Relaxed structures from a DFT study of interstitial Cu at the perfect screw dislocation in Ge (Fd-3m)

They can include metastable forms and reference structures, such as a clean host or a free molecule. Learned potentials proposed many of the starting structures, and made any amorphous part.

The defect in the dipole's cell (CuGe576, charge -1), relaxed in r2SCAN:
577
Lattice="21.2816 -19.7002 2.0054 20.7081 19.7002 -2.014 0 0 16.0607" pbc="T T T"
Ge 30.176 10.258 -1.021
Ge 27.842 9.486 -0.798
Ge 13.888 9.353 -0.681
Ge 25.509 6.242 -0.629
Ge 13.875 6.895 -0.639
Ge 16.201 10.206 -0.559
Ge 23.176 10.301 -0.592
Ge 25.491 13.597 -0.616
Ge 18.555 6.145 -0.499
Ge 20.868 6.994 -0.506
Ge 20.861 9.453 -0.529
Ge 16.198 12.668 -0.508
Ge 23.169 12.76 -0.522
Ge 18.51 13.516 -0.453
Ge 18.581 3.688 -0.375
Ge 18.498 15.974 -0.307
Ge 20.796 16.833 -0.302
Ge 40.808 0.416 0.012
Ge 20.717 19.288 -0.049
Ge 5.838 0.48 0.083
Ge 30.014 0.553 0.203
Ge 14.104 -2.937 0.345
Ge 5.715 2.928 0.372
Ge 36.069 3.632 0.394
Ge 27.768 -2.651 0.536
Ge 33.752 2.77 0.513
Ge 11.83 -3.875 0.647
Ge 8.049 3.671 0.629
Ge 11.826 -6.293 0.732
Ge 8.053 6.149 0.742
Ge 31.358 6.982 0.857
Ge 31.363 9.441 0.935
Ge 30.459 -9.39 1.038
Ge 30.452 -6.892 1.046
Ge 9.474 -6.982 1.07
Ge 10.375 6.933 1.108
Ge 10.379 9.396 1.057
Ge 28.991 3.877 1.238
Ge 29.005 6.294 1.178
Ge 32.793 -6.164 1.317
Ge 12.71 10.188 1.279
Ge 26.681 10.298 1.264
Ge 26.677 12.766 1.337
Ge 7.063 -2.768 1.432
Ge 12.76 2.785 1.404
Ge 15.059 6.101 1.41
Ge 24.349 7.045 1.404
Ge 24.348 9.497 1.397
Ge 32.725 -3.689 1.453
Ge 26.66 3.068 1.468
Ge 15.074 3.64 1.545
Ge 22.038 6.188 1.507
Ge 17.376 6.945 1.49
Ge 17.372 9.404 1.46
Ge 19.686 10.251 1.486
Ge 19.675 12.709 1.544
Ge 15.028 13.489 1.491
Ge 21.987 13.555 1.518
Ge 4.75 -3.635 1.561
Ge 22.054 3.73 1.62
Ge 35.074 -2.924 1.666
Ge 10.753 -0.567 1.662
Ge 26.542 0.655 1.71
Ge 19.751 2.871 1.665
Ge 21.957 16.012 1.673
Ge 34.968 -0.472 1.912
Ge 24.338 -0.345 1.89
Ge 19.819 0.418 1.93
Ge 17.524 -0.447 2.003
Ge 2.29 0.447 1.988
Ge 12.973 0.362 1.956
Ge 37.294 0.384 2.003
Ge 6.973 -0.335 2.112
Ge 22.124 -3.68 2.224
Ge 17.568 -2.903 2.235
Ge 24.387 -2.808 2.214
Ge 20.04 -16.828 2.274
Ge 22.347 -15.972 2.295
Ge 22.326 -13.512 2.429
Ge 19.951 -6.993 2.423
Ge 22.26 -6.134 2.432
Ge 15.27 -3.751 2.356
Ge 37.253 2.835 2.353
Ge 4.544 3.745 2.386
Ge 17.657 -12.758 2.468
Ge 24.641 -12.668 2.512
Ge 17.648 -10.297 2.518
Ge 24.648 -10.204 2.547
Ge 19.965 -9.452 2.474
Ge 15.299 -6.207 2.507
Ge 15.337 -13.6 2.558
Ge 10.623 -2.892 2.598
Ge 32.552 3.651 2.643
Ge 12.988 -9.49 2.722
Ge 26.97 -9.361 2.702
Ge 12.989 -7.041 2.727
Ge 26.995 -6.894 2.655
Ge 30.114 0.588 2.84
Ge 9.203 3.008 2.763
Ge 32.551 6.118 2.785
Ge 9.104 0.598 3.043
Ge 30.18 10.273 3.002
Ge 29.351 -6.175 3.123
Ge 27.831 -2.585 3.1
Ge 8.301 -6.124 3.152
Ge 30.204 2.997 3.153
Ge 11.558 6.102 3.192
Ge 33.998 -7.057 3.313
Ge 8.314 -3.65 3.274
Ge 11.559 3.634 3.313
Ge 27.848 7.034 3.251
Ge 13.875 9.391 3.336
Ge 27.849 9.491 3.251
Ge 25.51 6.26 3.411
Ge 13.881 6.926 3.378
Ge 23.175 10.289 3.432
Ge 25.486 13.584 3.389
Ge 25.508 3.822 3.498
Ge 18.548 6.137 3.518
Ge 20.863 6.988 3.513
Ge 20.857 9.446 3.488
Ge 16.197 10.218 3.454
Ge 16.192 12.677 3.507
Ge 23.167 12.748 3.496
Ge 36.303 -3.75 3.639
Ge 31.806 -2.929 3.629
Ge 3.549 -2.83 3.633
Ge 27.881 -0.186 3.564
Ge 16.263 2.82 3.607
Ge 23.22 2.929 3.647
Ge 18.573 3.678 3.643
Ge 18.504 13.525 3.564
Ge 38.605 -2.901 3.715
Ge 18.477 15.985 3.709
Ge 20.78 16.836 3.716
Ge 23.256 0.474 3.897
Ge 3.378 -0.386 3.985
Ge 20.979 -0.402 3.962
Ge 38.533 -0.442 3.952
Ge 16.302 0.374 3.965
Ge 33.947 0.377 4.046
Ge 40.835 0.413 3.996
Ge 20.694 19.29 3.994
Ge 29.61 -3.879 4.055
Ge 13.986 -0.494 4.088
Ge 5.636 0.464 4.064
Ge 25.78 -3.588 4.172
Ge 21.007 -2.858 4.217
Ge 23.521 -16.8 4.274
Ge 18.86 -16.016 4.315
Ge 18.722 -3.724 4.263
Ge 21.155 -12.705 4.446
Ge 18.785 -6.181 4.422
Ge 14.109 -2.94 4.37
Ge 31.731 -0.562 4.355
Ge 5.712 2.926 4.39
Ge 36.067 3.654 4.425
Ge 18.837 -13.555 4.455
Ge 25.809 -13.5 4.522
Ge 21.151 -10.241 4.484
Ge 16.48 -9.482 4.541
Ge 23.472 -9.388 4.53
Ge 16.473 -7.024 4.503
Ge 23.468 -6.917 4.474
Ge 14.169 -12.779 4.614
Ge 25.798 -6.06 4.578
Ge 11.776 -3.685 4.629
Ge 33.749 2.81 4.565
Ge 28.133 -12.695 4.706
Ge 14.167 -10.325 4.68
Ge 28.147 -10.241 4.732
Ge 11.783 -6.163 4.736
Ge 7.994 3.856 4.688
Ge 8.009 6.274 4.779
Ge 31.362 6.956 4.861
Ge 31.36 9.422 4.946
Ge 30.51 -9.578 5.066
Ge 30.535 -7.161 5.083
Ge 9.469 -6.962 5.099
Ge 10.401 9.357 5.125
Ge 29.047 6.153 5.201
Ge 10.377 6.914 5.15
Ge 32.862 -6.324 5.331
Ge 29.047 3.674 5.278
Ge 12.719 10.184 5.339
Ge 26.662 10.321 5.283
Ge 7.073 -2.812 5.415
Ge 15.052 6.09 5.424
Ge 24.346 7.032 5.442
Ge 24.344 9.488 5.427
Ge 26.659 12.777 5.359
Ge 33.026 -3.9 5.495
Ge 12.76 2.758 5.451
Ge 26.701 2.952 5.456
Ge 22.032 6.188 5.528
Ge 17.37 6.942 5.506
Ge 17.366 9.405 5.474
Ge 19.683 10.252 5.5
Ge 15.038 13.48 5.526
Ge 21.991 13.561 5.532
Ge 4.757 -3.656 5.564
Ge 15.077 3.623 5.561
Ge 22.052 3.73 5.643
Ge 19.676 12.713 5.558
Ge 35.242 -2.934 5.706
Ge 26.81 0.499 5.697
Ge 9.068 0.551 5.686
Ge 19.747 2.871 5.682
Ge 21.96 16.021 5.684
Ge 24.493 -0.355 5.89
Ge 19.806 0.416 5.923
Cu 27.337 -2.576 6.036
Ge 17.527 -0.451 5.973
Ge 35.187 -0.465 5.958
Ge 6.852 -0.384 5.978
Ge 37.443 0.389 6.024
Ge 12.847 0.324 6.114
Ge 2.286 0.445 6.056
Ge 22.246 -3.674 6.215
Ge 24.587 -2.808 6.21
Ge 20.045 -16.834 6.282
Ge 22.351 -15.985 6.304
Ge 17.573 -2.906 6.255
Ge 22.329 -13.526 6.441
Ge 19.964 -6.985 6.439
Ge 22.277 -6.129 6.449
Ge 15.273 -3.758 6.386
Ge 37.28 2.832 6.361
Ge 4.539 3.747 6.398
Ge 17.661 -12.746 6.487
Ge 24.643 -12.684 6.523
Ge 17.655 -10.287 6.533
Ge 19.973 -9.443 6.491
Ge 15.301 -6.214 6.517
Ge 15.343 -13.587 6.587
Ge 24.638 -10.225 6.553
Ge 26.983 -6.955 6.643
Ge 29.46 -3.887 6.607
Ge 9.202 2.871 6.636
Ge 12.982 -9.492 6.707
Ge 26.966 -9.42 6.703
Ge 12.98 -7.032 6.692
Ge 32.505 3.631 6.692
Ge 10.62 -3.021 6.762
Ge 32.525 6.109 6.81
Ge 29.343 -6.293 7.005
Ge 31.727 -0.661 6.99
Ge 30.175 10.252 7.011
Ge 10.721 -0.613 7.052
Ge 8.279 -6.122 7.179
Ge 11.54 6.081 7.225
Ge 27.841 7.024 7.214
Ge 27.841 9.477 7.235
Ge 8.272 -3.653 7.326
Ge 30.189 2.851 7.312
Ge 11.517 3.614 7.317
Ge 34.008 -7.061 7.388
Ge 31.701 -3.078 7.356
Ge 25.53 6.183 7.416
Ge 13.875 6.892 7.397
Ge 13.887 9.348 7.359
Ge 25.488 13.599 7.417
Ge 25.55 3.718 7.51
Ge 18.551 6.148 7.536
Ge 20.865 6.996 7.531
Ge 20.857 9.455 7.506
Ge 16.199 10.205 7.477
Ge 23.173 10.302 7.45
Ge 16.199 12.665 7.532
Ge 23.166 12.762 7.517
Ge 3.565 -2.833 7.638
Ge 16.274 2.831 7.632
Ge 18.51 13.516 7.584
Ge 36.35 -3.764 7.703
Ge 23.231 2.901 7.652
Ge 18.578 3.69 7.66
Ge 18.5 15.974 7.743
Ge 20.796 16.834 7.739
Ge 38.629 -2.902 7.771
Ge 27.819 -0.45 7.761
Ge 33.847 0.313 7.914
Ge 23.274 0.441 7.872
Ge 3.517 -0.384 8.008
Ge 20.974 -0.415 7.95
Ge 38.534 -0.446 8.021
Ge 16.437 0.384 7.969
Ge 40.814 0.416 8.04
Ge 20.717 19.29 7.983
Ge 14.18 -0.469 8.065
Ge 5.835 0.479 8.114
Ge 21.083 -2.87 8.214
Ge 30.016 0.516 8.244
Ge 23.513 -16.797 8.3
Ge 18.874 -16.01 8.327
Ge 18.769 -3.719 8.27
Ge 25.788 -3.654 8.276
Ge 18.785 -6.178 8.433
Ge 14.099 -2.934 8.382
Ge 5.712 2.928 8.403
Ge 36.068 3.628 8.426
Ge 18.845 -13.553 8.466
Ge 25.81 -13.496 8.546
Ge 21.158 -12.709 8.456
Ge 21.151 -10.251 8.496
Ge 23.468 -9.407 8.542
Ge 16.469 -7.025 8.52
Ge 23.469 -6.946 8.482
Ge 28.137 -2.839 8.459
Ge 33.753 2.756 8.547
Ge 14.149 -12.773 8.633
Ge 16.477 -9.485 8.557
Ge 25.795 -6.113 8.585
Ge 14.149 -10.304 8.694
Ge 11.826 -3.875 8.683
Ge 8.045 3.673 8.663
Ge 28.125 -12.666 8.774
Ge 28.136 -10.214 8.777
Ge 11.825 -6.294 8.765
Ge 8.048 6.152 8.779
Ge 31.352 6.964 8.887
Ge 31.36 9.428 8.966
Ge 30.488 -9.498 9.071
Ge 30.497 -7.052 9.083
Ge 9.473 -6.987 9.103
Ge 10.373 9.393 9.128
Ge 29 6.261 9.207
Ge 10.368 6.934 9.167
Ge 32.804 -6.194 9.344
Ge 28.992 3.836 9.263
Ge 12.708 10.182 9.323
Ge 26.679 10.292 9.294
Ge 12.751 2.796 9.448
Ge 15.055 6.104 9.448
Ge 24.359 7.014 9.433
Ge 24.352 9.476 9.427
Ge 26.675 12.761 9.367
Ge 32.815 -3.714 9.494
Ge 7.059 -2.768 9.465
Ge 26.72 2.871 9.511
Ge 22.041 6.176 9.536
Ge 17.372 6.947 9.524
Ge 17.368 9.406 9.496
Ge 19.682 10.254 9.52
Ge 15.021 13.485 9.531
Ge 4.746 -3.633 9.594
Ge 15.069 3.643 9.577
Ge 22.062 3.716 9.648
Ge 19.673 12.712 9.581
Ge 21.983 13.561 9.552
Ge 35.136 -2.945 9.691
Ge 10.748 -0.565 9.693
Ge 19.755 2.864 9.692
Ge 21.955 16.016 9.712
Ge 26.647 0.381 9.763
Ge 34.993 -0.493 9.942
Ge 24.369 -0.399 9.933
Ge 17.53 -0.449 10.03
Ge 2.29 0.449 10.021
Ge 12.965 0.369 9.988
Ge 19.829 0.409 9.954
Ge 37.306 0.38 10.033
Ge 6.97 -0.334 10.145
Ge 20.042 -16.829 10.303
Ge 22.346 -15.975 10.325
Ge 22.258 -3.695 10.26
Ge 17.583 -2.908 10.256
Ge 24.579 -2.845 10.254
Ge 19.961 -6.994 10.449
Ge 15.277 -3.753 10.382
Ge 37.255 2.83 10.384
Ge 4.543 3.75 10.418
Ge 22.324 -13.517 10.459
Ge 17.657 -12.76 10.499
Ge 24.637 -12.676 10.541
Ge 17.652 -10.298 10.547
Ge 19.971 -9.454 10.503
Ge 15.299 -6.209 10.536
Ge 22.277 -6.15 10.458
Ge 15.336 -13.604 10.589
Ge 24.641 -10.215 10.572
Ge 10.616 -2.891 10.628
Ge 26.958 -9.373 10.73
Ge 26.984 -6.915 10.671
Ge 32.543 3.631 10.678
Ge 12.985 -9.497 10.752
Ge 12.988 -7.046 10.758
Ge 29.442 -3.74 10.791
Ge 9.199 3.011 10.796
Ge 32.544 6.103 10.817
Ge 30.076 0.549 10.905
Ge 29.333 -6.177 11.018
Ge 30.176 10.266 11.03
Ge 9.101 0.6 11.075
Ge 8.299 -6.127 11.181
Ge 30.191 2.967 11.189
Ge 11.551 6.113 11.243
Ge 33.994 -7.064 11.348
Ge 8.31 -3.652 11.305
Ge 27.846 7.016 11.274
Ge 27.846 9.478 11.277
Ge 11.549 3.644 11.362
Ge 25.524 6.197 11.427
Ge 13.877 6.929 11.418
Ge 13.872 9.394 11.377
Ge 25.486 13.583 11.417
Ge 25.539 3.735 11.505
Ge 18.548 6.135 11.546
Ge 20.862 6.984 11.536
Ge 20.858 9.443 11.515
Ge 16.194 10.219 11.492
Ge 23.173 10.29 11.451
Ge 16.186 12.679 11.544
Ge 23.167 12.748 11.521
Ge 31.666 -2.977 11.554
Ge 16.259 2.819 11.635
Ge 18.498 13.527 11.6
Ge 36.289 -3.756 11.698
Ge 3.547 -2.828 11.669
Ge 23.229 2.901 11.67
Ge 18.571 3.675 11.666
Ge 38.592 -2.904 11.767
Ge 27.939 -0.405 11.775
Ge 18.467 15.987 11.755
Ge 20.773 16.839 11.756
Ge 23.268 0.446 11.926
Ge 3.377 -0.384 12.018
Ge 20.986 -0.414 11.986
Ge 38.534 -0.445 11.988
Ge 16.299 0.372 11.988
Ge 40.835 0.413 12.03
Ge 20.693 19.293 12.028
Ge 13.983 -0.494 12.115
Ge 33.954 0.359 12.066
Ge 5.634 0.469 12.098
Ge 21.042 -2.872 12.214
Ge 23.522 -16.798 12.305
Ge 18.861 -16.02 12.346
Ge 18.743 -3.729 12.275
Ge 31.743 -0.605 12.325
Ge 18.789 -6.186 12.447
Ge 25.76 -3.635 12.367
Ge 14.102 -2.941 12.389
Ge 5.712 2.931 12.421
Ge 18.835 -13.56 12.485
Ge 21.152 -12.713 12.477
Ge 21.145 -10.252 12.516
Ge 16.475 -7.027 12.531
Ge 23.457 -6.946 12.501
Ge 36.064 3.647 12.455
Ge 25.809 -13.493 12.553
Ge 14.164 -12.788 12.644
Ge 16.48 -9.487 12.57
Ge 23.464 -9.408 12.562
Ge 25.776 -6.099 12.611
Ge 28.098 -2.82 12.577
Ge 33.747 2.795 12.594
Ge 28.131 -12.679 12.741
Ge 14.165 -10.332 12.71
Ge 11.772 -3.687 12.654
Ge 7.991 3.864 12.72
Ge 28.137 -10.222 12.764
Ge 11.779 -6.166 12.764
Ge 8.007 6.284 12.809
Ge 31.357 6.953 12.891
Ge 31.357 9.419 12.974
Ge 30.472 -9.47 13.094
Ge 9.466 -6.967 13.127
Ge 30.478 -7.015 13.082
Ge 29.042 6.15 13.231
Ge 10.361 6.967 13.183
Ge 10.372 9.431 13.15
Ge 29.037 3.67 13.311
Ge 26.662 10.318 13.306
Ge 32.834 -6.312 13.352
Ge 7.073 -2.811 13.444
Ge 24.343 7.031 13.437
Ge 24.344 9.487 13.437
Ge 12.706 10.203 13.371
Ge 26.66 12.774 13.386
Ge 32.867 -3.894 13.494
Ge 12.762 2.752 13.481
Ge 26.69 2.948 13.526
Ge 15.056 6.088 13.455
Ge 22.032 6.184 13.547
Ge 17.373 6.94 13.535
Ge 17.371 9.402 13.503
Ge 19.687 10.251 13.527
Ge 4.759 -3.657 13.594
Ge 15.077 3.621 13.592
Ge 19.679 12.711 13.585
Ge 15.02 13.489 13.556
Ge 21.993 13.562 13.558
Ge 35.13 -2.943 13.726
Ge 9.068 0.553 13.715
Ge 19.744 2.868 13.703
Ge 22.049 3.726 13.656
Ge 21.967 16.021 13.711
Ge 26.779 0.508 13.756
Ge 24.469 -0.37 13.939
Ge 19.799 0.412 13.939
Ge 17.52 -0.453 13.994
Ge 35.176 -0.474 13.989
Ge 6.853 -0.383 14.007
Ge 12.85 0.322 14.146
Ge 2.286 0.448 14.09
Ge 37.434 0.382 14.056
Ge 24.464 -2.825 14.247
Ge 20.046 -16.834 14.314
Ge 22.352 -15.984 14.336
Ge 22.178 -3.686 14.259
Ge 17.564 -2.909 14.259
Ge 15.267 -3.761 14.4
Ge 37.276 2.828 14.39
Ge 4.542 3.753 14.431
Ge 22.33 -13.523 14.473
Ge 17.658 -12.751 14.517
Ge 19.969 -9.448 14.522
Ge 19.958 -6.99 14.471
Ge 15.299 -6.217 14.543
Ge 22.272 -6.141 14.478
Ge 15.34 -13.592 14.617
Ge 24.645 -12.678 14.557
Ge 17.651 -10.291 14.565
Ge 24.637 -10.218 14.591
Ge 12.979 -9.495 14.735
Ge 26.963 -9.4 14.742
Ge 12.978 -7.035 14.72
Ge 26.952 -6.931 14.68
Ge 9.204 2.873 14.66
Ge 32.504 3.641 14.719
Ge 10.62 -3.021 14.791
Ge 32.525 6.116 14.84
Ge 29.213 -3.615 14.862
Ge 29.264 -6.097 14.989
Ge 31.71 -0.61 14.968
Ge 10.722 -0.614 15.081
Ge 8.278 -6.122 15.206
Ge 11.543 6.083 15.233
Ge 27.839 7.036 15.242
Ge 30.183 2.883 15.347
Ge 11.517 3.617 15.339
Ge 33.986 -7.041 15.413
Ge 8.273 -3.653 15.354
Ge 31.586 -3.008 15.372
Ge 25.505 3.801 15.515
Ge 36.282 -3.753 15.724
Ge 3.57 -2.832 15.667
Ge 16.278 2.827 15.659
Ge 23.211 2.919 15.677
Ge 38.584 -2.901 15.801
Ge 27.748 -0.283 15.894
Ge 33.832 0.33 15.932
Ge 23.239 0.462 15.893
Ge 3.52 -0.384 16.038
Ge 20.946 -0.405 15.977
Ge 16.438 0.381 15.996
Ge 14.183 -0.476 16.092
Ge 38.525 -0.445 16.055
Ge 21.003 -2.862 16.23
Ge 23.516 -16.794 16.332
Ge 18.714 -3.721 16.291
Ge 25.566 -3.633 16.317
Ge 18.871 -16.013 16.357
Ge 18.842 -13.555 16.497
Ge 21.156 -12.71 16.488
Ge 21.147 -10.251 16.53
Ge 16.463 -7.027 16.55
Ge 23.456 -6.944 16.525
Ge 18.776 -6.179 16.464
Ge 25.815 -13.487 16.579
Ge 16.473 -9.485 16.587
Ge 23.463 -9.405 16.58
Ge 25.771 -6.086 16.63
Ge 14.149 -12.771 16.663
Ge 14.146 -10.303 16.723
Ge 28.131 -12.654 16.806
Ge 28.138 -10.198 16.806
